Relaxed structures: Fm-3m Co2FeAl(100) on Pnma BiCuS2(001)

3 cells of Co2FeAl(100) on 2 of BiCuS2(001), with [011] along [010]; the film is strained by +3.2% and −2.5% in the plane and −0.4% along its normal. The learned potential PET-MAD placed the film on the substrate, for up to three pairs of terminations. DFT then relaxed up to 6 Å on each side of the interface, with the rest of the substrate held and the rest of the film rigid, and the same atoms of each slab alone.

The interface (15 Al, 16 Bi, 30 Co, 16 Cu, 15 Fe and 32 S atoms), relaxed in r2SCAN+rVV10:
124
Lattice="3.8918 0 0 0 12.3573 0 0 0 56" pbc="T T F"
S 2.918 5.334 7.128
S 2.918 11.513 7.128
Cu 2.921 1.258 7.823
Cu 2.921 7.437 7.823
S 0.976 2.244 8.303
S 0.976 8.422 8.303
Bi 0.972 4.765 8.826
Bi 0.972 10.944 8.826
Bi 2.916 1.469 10.804
Bi 2.916 7.648 10.804
S 2.918 3.982 11.281
S 2.918 10.161 11.281
Cu 0.973 4.657 12.341
Cu 0.973 10.836 12.341
S 0.973 0.754 12.456
S 0.973 6.933 12.456
S 0.973 3.844 14.473
S 0.973 10.022 14.473
Cu 0.973 1.568 14.588
Cu 0.973 7.747 14.588
S 2.919 0.854 15.639
S 2.919 7.033 15.639
Bi 2.919 4.52 16.171
Bi 2.919 10.699 16.171
Bi 0.973 1.659 17.951
Bi 0.973 7.837 17.951
S 0.973 5.324 18.483
S 0.973 11.503 18.483
Cu 2.919 4.611 19.534
Cu 2.919 10.789 19.534
S 2.919 2.335 19.648
S 2.919 8.514 19.648
S 2.919 5.424 21.665
S 2.919 11.603 21.665
Cu 2.919 1.521 21.78
Cu 2.919 7.7 21.78
S 0.973 2.235 22.831
S 0.973 8.414 22.831
Bi 0.973 4.748 23.363
Bi 0.973 10.927 23.363
Bi 2.919 1.431 25.143
Bi 2.919 7.609 25.143
S 2.919 3.944 25.675
S 2.919 10.122 25.675
Cu 0.973 4.657 26.726
Cu 0.973 10.836 26.726
S 0.973 0.754 26.84
S 0.973 6.933 26.84
S 0.973 3.844 28.857
S 0.973 10.022 28.857
Cu 0.973 1.568 28.972
Cu 0.973 7.747 28.972
S 2.946 7.037 29.887
S 2.917 0.832 29.967
Bi 2.877 10.727 30.534
Bi 2.917 4.454 30.618
Bi 0.219 7.976 32.148
S 0.933 5.527 32.545
Bi 2.947 1.66 32.643
S 0.949 10.748 33.845
Cu 2.897 11.819 34.362
Cu 0.969 5.237 34.743
S 2.923 7.749 34.72
S 2.865 3.431 34.805
Al 2.891 1.286 36.073
Al 2.898 9.632 36.077
Fe 0.948 11.596 36.102
Fe 0.941 7.553 36.23
Fe 0.942 3.319 36.322
Al 2.906 5.535 36.25
Co 0.947 1.298 37.533
Co 0.956 5.456 37.538
Co 0.953 9.578 37.543
Co 2.896 11.621 37.484
Co 2.892 3.357 37.592
Co 2.894 7.56 37.596
Fe 2.895 1.298 39.019
Al 0.948 3.371 39.04
Fe 2.899 5.45 39.038
Al 0.951 7.519 39.035
Fe 2.898 9.585 39.024
Al 0.951 11.62 38.999
Co 0.951 1.313 40.416
Co 2.896 3.383 40.425
Co 0.953 5.447 40.41
Co 2.897 7.511 40.428
Co 0.953 9.577 40.424
Co 2.897 11.626 40.415
Al 2.898 1.327 41.847
Fe 0.952 3.387 41.847
Al 2.898 5.446 41.847
Fe 0.952 7.506 41.847
Al 2.898 9.565 41.847
Fe 0.952 11.625 41.847
Co 0.952 1.327 43.252
Co 2.898 3.387 43.252
Co 0.952 5.446 43.252
Co 2.898 7.506 43.252
Co 0.952 9.565 43.252
Co 2.898 11.625 43.252
Fe 2.898 1.327 44.657
Al 0.952 3.387 44.657
Fe 2.898 5.446 44.657
Al 0.952 7.506 44.657
Fe 2.898 9.565 44.657
Al 0.952 11.625 44.657
Co 0.952 1.327 46.062
Co 2.898 3.387 46.062
Co 0.952 5.446 46.062
Co 2.898 7.506 46.062
Co 0.952 9.565 46.062
Co 2.898 11.625 46.062
Al 2.898 1.327 47.467
Fe 0.952 3.387 47.467
Al 2.898 5.446 47.467
Fe 0.952 7.506 47.467
Al 2.898 9.565 47.467
Fe 0.952 11.625 47.467
Co 0.952 1.327 48.873
Co 2.898 3.387 48.873
Co 0.952 5.446 48.873
Co 2.898 7.506 48.873
Co 0.952 9.565 48.873
Co 2.898 11.625 48.873

The strained slab of Fm-3m Co2FeAl(100) alone (15 Al, 30 Co and 15 Fe atoms), relaxed in r2SCAN+rVV10:
60
Lattice="3.8918 0 0 0 12.3573 0 0 0 25.92" pbc="T T F"
Al 2.964 1.314 6.571
Al 2.964 5.433 6.571
Al 2.964 9.552 6.571
Fe 1.018 3.373 6.675
Fe 1.018 7.492 6.675
Fe 1.018 11.611 6.675
Co 1.018 1.313 7.948
Co 2.964 3.374 7.933
Co 1.018 5.433 7.948
Co 2.964 7.493 7.933
Co 1.018 9.552 7.948
Co 2.964 11.612 7.933
Fe 2.964 1.314 9.441
Al 1.018 3.373 9.434
Fe 2.964 5.433 9.441
Al 1.018 7.492 9.434
Fe 2.964 9.552 9.441
Al 1.018 11.611 9.434
Co 1.018 1.313 10.822
Co 2.964 3.373 10.828
Co 1.018 5.433 10.822
Co 2.964 7.492 10.828
Co 1.018 9.552 10.822
Co 2.964 11.611 10.828
Al 2.964 1.314 12.257
Fe 1.018 3.373 12.257
Al 2.964 5.433 12.257
Fe 1.018 7.492 12.257
Al 2.964 9.552 12.257
Fe 1.018 11.611 12.257
Co 1.018 1.314 13.663
Co 2.964 3.373 13.663
Co 1.018 5.433 13.663
Co 2.964 7.492 13.663
Co 1.018 9.552 13.663
Co 2.964 11.611 13.663
Fe 2.964 1.314 15.068
Al 1.018 3.373 15.068
Fe 2.964 5.433 15.068
Al 1.018 7.492 15.068
Fe 2.964 9.552 15.068
Al 1.018 11.611 15.068
Co 1.018 1.314 16.473
Co 2.964 3.373 16.473
Co 1.018 5.433 16.473
Co 2.964 7.492 16.473
Co 1.018 9.552 16.473
Co 2.964 11.611 16.473
Al 2.964 1.314 17.878
Fe 1.018 3.373 17.878
Al 2.964 5.433 17.878
Fe 1.018 7.492 17.878
Al 2.964 9.552 17.878
Fe 1.018 11.611 17.878
Co 1.018 1.314 19.283
Co 2.964 3.373 19.283
Co 1.018 5.433 19.283
Co 2.964 7.492 19.283
Co 1.018 9.552 19.283
Co 2.964 11.611 19.283

The interface (15 Al, 16 Bi, 30 Co, 16 Cu, 15 Fe and 32 S atoms), relaxed in r2SCAN+rVV10:
124
Lattice="3.8918 0 0 0 12.3573 0 0 0 56" pbc="T T F"
S 2.918 5.334 7.362
S 2.918 11.513 7.362
Cu 2.921 1.258 8.057
Cu 2.921 7.437 8.057
S 0.976 2.244 8.537
S 0.976 8.422 8.537
Bi 0.972 4.765 9.06
Bi 0.972 10.944 9.06
Bi 2.916 1.469 11.038
Bi 2.916 7.648 11.038
S 2.918 3.982 11.514
S 2.918 10.161 11.514
Cu 0.973 4.657 12.575
Cu 0.973 10.836 12.575
S 0.973 0.754 12.69
S 0.973 6.933 12.69
S 0.973 3.844 14.707
S 0.973 10.022 14.707
Cu 0.973 1.568 14.822
Cu 0.973 7.747 14.822
S 2.919 0.854 15.872
S 2.919 7.033 15.872
Bi 2.919 4.52 16.405
Bi 2.919 10.699 16.405
Bi 0.973 1.659 18.184
Bi 0.973 7.837 18.184
S 0.973 5.324 18.717
S 0.973 11.503 18.717
Cu 2.919 4.611 19.767
Cu 2.919 10.789 19.767
S 2.919 2.335 19.882
S 2.919 8.514 19.882
S 2.919 5.424 21.899
S 2.919 11.603 21.899
Cu 2.919 1.521 22.014
Cu 2.919 7.7 22.014
S 0.973 2.235 23.064
S 0.973 8.414 23.064
Bi 0.973 4.748 23.597
Bi 0.973 10.927 23.597
Bi 2.919 1.431 25.377
Bi 2.919 7.609 25.377
S 2.919 3.944 25.909
S 2.919 10.122 25.909
Cu 0.973 4.657 26.959
Cu 0.973 10.836 26.959
S 0.973 0.754 27.074
S 0.973 6.933 27.074
S 0.973 3.844 29.091
S 0.973 10.022 29.091
Cu 0.973 1.568 29.206
Cu 0.973 7.747 29.206
S 2.907 0.882 30.245
S 2.949 7.041 30.198
Bi 2.975 4.464 30.795
Bi 2.879 10.59 30.817
Bi 2.565 1.754 32.691
Bi 3.495 7.914 32.658
S 0.38 5.358 33.447
S 2.286 11.615 33.602
Cu 2.323 5.07 34.575
Cu 0.343 11.227 34.671
S 0.366 2.64 35.221
S 2.279 8.847 35.19
Co 0.37 4.795 36.081
Co 2.29 10.978 36.149
Co 2.309 2.786 36.185
Co 2.272 6.931 36.225
Co 0.339 8.977 36.2
Co 0.369 0.733 36.272
Al 2.308 0.695 37.635
Al 2.305 4.827 37.576
Fe 0.342 6.854 37.604
Fe 0.35 11.019 37.597
Fe 0.36 2.784 37.693
Al 2.292 8.958 37.727
Co 2.304 2.772 39.044
Co 0.356 4.825 39.033
Co 2.293 6.874 39.035
Co 2.298 11.008 39.044
Co 0.358 0.711 39.057
Co 0.348 8.94 39.061
Fe 2.301 0.705 40.467
Al 0.356 2.77 40.474
Fe 2.3 4.83 40.46
Al 0.351 6.884 40.463
Fe 2.297 8.941 40.476
Al 0.353 10.999 40.465
Co 0.354 0.705 41.882
Co 2.3 2.765 41.882
Co 0.354 4.824 41.882
Co 2.3 6.884 41.882
Co 0.354 8.943 41.882
Co 2.3 11.003 41.882
Al 2.3 0.705 43.287
Fe 0.354 2.765 43.287
Al 2.3 4.824 43.287
Fe 0.354 6.884 43.287
Al 2.3 8.943 43.287
Fe 0.354 11.003 43.287
Co 0.354 0.705 44.692
Co 2.3 2.765 44.692
Co 0.354 4.824 44.692
Co 2.3 6.884 44.692
Co 0.354 8.943 44.692
Co 2.3 11.003 44.692
Fe 2.3 0.705 46.097
Al 0.354 2.765 46.097
Fe 2.3 4.824 46.097
Al 0.354 6.884 46.097
Fe 2.3 8.943 46.097
Al 0.354 11.003 46.097
Co 0.354 0.705 47.503
Co 2.3 2.765 47.503
Co 0.354 4.824 47.503
Co 2.3 6.884 47.503
Co 0.354 8.943 47.503
Co 2.3 11.003 47.503
Al 2.3 0.705 48.908
Fe 0.354 2.765 48.908
Al 2.3 4.824 48.908
Fe 0.354 6.884 48.908
Al 2.3 8.943 48.908
Fe 0.354 11.003 48.908

The strained slab of Fm-3m Co2FeAl(100) alone (15 Al, 30 Co and 15 Fe atoms), relaxed in r2SCAN+rVV10:
60
Lattice="3.8918 0 0 0 12.3573 0 0 0 25.92" pbc="T T F"
Co 0.455 0.984 6.48
Co 2.401 3.044 6.485
Co 0.455 5.103 6.48
Co 2.401 7.163 6.485
Co 0.455 9.223 6.48
Co 2.401 11.282 6.485
Al 2.401 0.984 7.988
Fe 0.455 3.044 8.038
Al 2.401 5.103 7.988
Fe 0.455 7.163 8.038
Al 2.401 9.222 7.988
Fe 0.455 11.282 8.038
Co 0.455 0.984 9.424
Co 2.401 3.044 9.413
Co 0.455 5.103 9.424
Co 2.401 7.163 9.413
Co 0.455 9.222 9.424
Co 2.401 11.282 9.413
Fe 2.401 0.984 10.845
Fe 2.401 5.103 10.845
Fe 2.401 9.222 10.845
Al 0.455 3.044 10.854
Al 0.455 7.163 10.854
Al 0.455 11.282 10.854
Co 0.455 0.984 12.257
Co 2.401 3.044 12.257
Co 0.455 5.103 12.257
Co 2.401 7.163 12.257
Co 0.455 9.222 12.257
Co 2.401 11.282 12.257
Al 2.401 0.984 13.663
Fe 0.455 3.044 13.663
Al 2.401 5.103 13.663
Fe 0.455 7.163 13.663
Al 2.401 9.222 13.663
Fe 0.455 11.282 13.663
Co 0.455 0.984 15.068
Co 2.401 3.044 15.068
Co 0.455 5.103 15.068
Co 2.401 7.163 15.068
Co 0.455 9.222 15.068
Co 2.401 11.282 15.068
Fe 2.401 0.984 16.473
Al 0.455 3.044 16.473
Fe 2.401 5.103 16.473
Al 0.455 7.163 16.473
Fe 2.401 9.222 16.473
Al 0.455 11.282 16.473
Co 0.455 0.984 17.878
Co 2.401 3.044 17.878
Co 0.455 5.103 17.878
Co 2.401 7.163 17.878
Co 0.455 9.222 17.878
Co 2.401 11.282 17.878
Al 2.401 0.984 19.283
Fe 0.455 3.044 19.283
Al 2.401 5.103 19.283
Fe 0.455 7.163 19.283
Al 2.401 9.222 19.283
Fe 0.455 11.282 19.283
